Relaxed surfaces of LiInPb2 (P4/mmm)

Miller indices refer to the conventional cell with roughly a = 4.8 Å, c = 4.6 Å. A slab's termination, or an adsorbate's site, needn't be the most stable one. Unless it was free, the lattice is the bulk crystal's, which may come from another functional.

A (111) slab (6 In, 6 Li and 12 Pb atoms), relaxed in r2SCAN:
24
Lattice="6.5955 0 0 3.044 5.8511 0 0 0 28.0187" pbc="T T F"
Pb 5.162 1.152 7.217
Pb 3.404 4.047 7.217
In 1.899 1.153 7.303
Li 6.698 4.065 7.428
In 8.43 5.117 9.851
Li 3.602 2.187 10
Pb 6.868 2.156 9.957
Pb 5.083 5.098 9.957
Li 0.469 0.285 12.59
Pb 3.794 0.277 12.677
Pb 1.997 3.238 12.677
In 5.297 3.215 12.657
Pb 5.613 1.382 15.342
Pb 3.816 4.342 15.342
In 2.314 1.404 15.362
Li 7.141 4.335 15.428
Li 4.008 2.433 18.019
Pb 7.338 2.463 18.062
Pb 5.572 5.373 18.062
In 8.821 5.354 18.168
Li 0.913 0.554 20.59
In 5.712 3.467 20.715
Pb 4.206 0.572 20.802
Pb 2.449 3.467 20.802

A (100) slab (3 In, 3 Li and 6 Pb atoms), relaxed in r2SCAN with the first 4 atoms held:
12
Lattice="4.4807 0 0 0 4.8398 0 0 0 26.5196" pbc="T T F"
Li 0 0 12.05
Pb 2.24 2.42 12.05
Pb 2.24 0 14.47
In 0 2.42 14.47
Pb 2.24 2.42 7.273
Li 0 0 7.465
In 0 2.42 9.549
Pb 2.24 0 9.561
Li 0 0 16.813
Pb 2.24 2.42 16.956
Pb 2.24 0 19.325
In 0 2.42 19.336

A (101) slab (5 In, 5 Li and 10 Pb atoms), relaxed in r2SCAN with the first 8 atoms held:
20
Lattice="4.8398 0 0 0 6.5955 0 0 0 29.2159" pbc="T T F"
Pb 0 2.79 12.142
Li 0 6.088 12.142
Pb 2.42 1.014 13.786
In 2.42 4.312 13.786
Li 0 2.536 15.43
Pb 0 5.834 15.43
In 2.42 0.761 17.074
Pb 2.42 4.058 17.074
Pb 2.42 1.312 7.243
In 2.42 4.538 7.343
Pb 0 6.228 8.711
Li 0 2.839 8.971
In 2.42 1.13 10.432
Pb 2.42 4.461 10.577
Pb 0 2.398 18.543
Li 0 5.705 18.626
Pb 2.42 0.454 20.321
In 2.42 3.805 20.446
Li 0 2.072 21.509
Pb 0 5.323 21.777

A (212) slab (14 In, 14 Li and 28 Pb atoms), relaxed in r2SCAN:
56
Lattice="6.5955 0 0 -0.5075 20.4458 0 0 0 25.3165" pbc="T T F"
Pb -0.28 19.316 7.401
Li 3.07 19.232 7.637
Pb 5.211 6.245 8.016
In 1.995 6.209 8.076
Pb 1.486 16.592 8.077
In 4.853 16.642 8.158
Pb 0.296 3.492 8.673
Li 3.637 3.514 8.934
Pb 3.426 13.778 8.929
Li 0.108 13.842 9.07
In 5.342 0.729 9.431
Pb 2.007 0.678 9.512
In 1.898 11.022 9.58
Pb 5.172 11.055 9.638
Pb 0.397 8.171 10.09
Li 3.716 8.142 10.314
Pb 3.271 18.268 10.489
Li 0.019 18.351 10.472
In 5.37 5.301 10.985
Pb 1.954 5.183 11.117
In 1.755 15.529 11.098
Pb 5.047 15.509 11.259
Li 0.563 2.375 11.792
Pb 3.854 2.429 11.824
Pb 0.336 12.652 11.986
Li 3.666 12.664 12.114
Pb 2.03 9.87 12.658
In 5.327 9.87 12.658
In 1.776 20.093 12.658
Pb 5.074 20.093 12.658
Li 0.393 7.077 13.203
Pb 3.723 7.088 13.33
Pb 0.205 17.312 13.492
Li 3.496 17.366 13.525
Pb 5.607 4.232 14.058
In 2.304 4.212 14.218
Pb 2.105 14.558 14.2
In 5.285 14.44 14.331
Li 4.04 1.39 14.845
Pb 0.788 1.473 14.828
Li 0.343 11.599 15.003
Pb 3.662 11.569 15.227
In 2.161 8.719 15.737
Pb 5.482 8.686 15.678
Pb 2.052 19.063 15.804
In 5.312 19.011 15.885
Li 3.951 5.899 16.246
Pb 0.633 5.963 16.387
Li 0.422 16.227 16.383
Pb 3.763 16.249 16.644
Pb 2.573 3.149 17.239
In 5.802 3.099 17.159
In 2.064 13.532 17.241
Pb 5.443 13.496 17.3
Li 0.989 0.509 17.68
Pb 4.339 0.425 17.915

A (221) slab (14 In, 14 Li and 28 Pb atoms), relaxed in r2SCAN:
56
Lattice="6.8446 0 0 0 19.1853 0 0 0 25.6098" pbc="T T F"
Pb 1.759 1.159 7.454
Pb 5.086 1.159 7.454
In 3.422 8.3 8.052
In 0 17.809 8.18
Li 0 8.195 8.313
Li 3.422 17.771 8.47
Pb 1.748 5.648 8.793
Pb 5.096 5.648 8.793
Pb 1.678 15.221 9.036
Pb 5.166 15.221 9.036
In 0 2.936 9.378
Li 3.422 2.89 9.624
In 3.422 12.584 9.72
Li 0 12.655 9.959
Pb 1.739 9.909 10.251
Pb 5.106 9.909 10.251
Pb 1.667 0.196 10.555
Pb 5.178 0.196 10.555
In 0 7.121 11.114
Li 3.422 7.134 11.204
In 3.422 16.715 11.382
Li 0 16.718 11.488
Pb 1.69 4.398 11.811
Pb 5.155 4.398 11.811
Pb 1.728 14.03 12.198
Pb 5.116 14.03 12.198
Li 0 1.744 12.805
In 3.422 1.744 12.805
In 0 11.337 12.805
Li 3.422 11.337 12.805
Pb 1.728 8.644 13.412
Pb 5.116 8.644 13.412
Pb 1.69 18.275 13.799
Pb 5.155 18.275 13.799
Li 0 5.955 14.121
In 3.422 5.958 14.227
Li 3.422 15.539 14.406
In 0 15.552 14.496
Pb 1.667 3.292 15.055
Pb 5.178 3.292 15.055
Pb 1.739 12.765 15.359
Pb 5.106 12.765 15.359
Li 0 10.018 15.651
In 3.422 10.089 15.89
Li 3.422 0.598 15.986
In 0 0.552 16.231
Pb 1.678 7.453 16.574
Pb 5.166 7.453 16.574
Pb 1.748 17.025 16.817
Pb 5.096 17.025 16.817
Li 3.422 4.903 17.139
Li 0 14.478 17.297
In 0 4.864 17.43
In 3.422 14.373 17.558
Pb 1.759 2.329 18.156
Pb 5.086 2.329 18.156
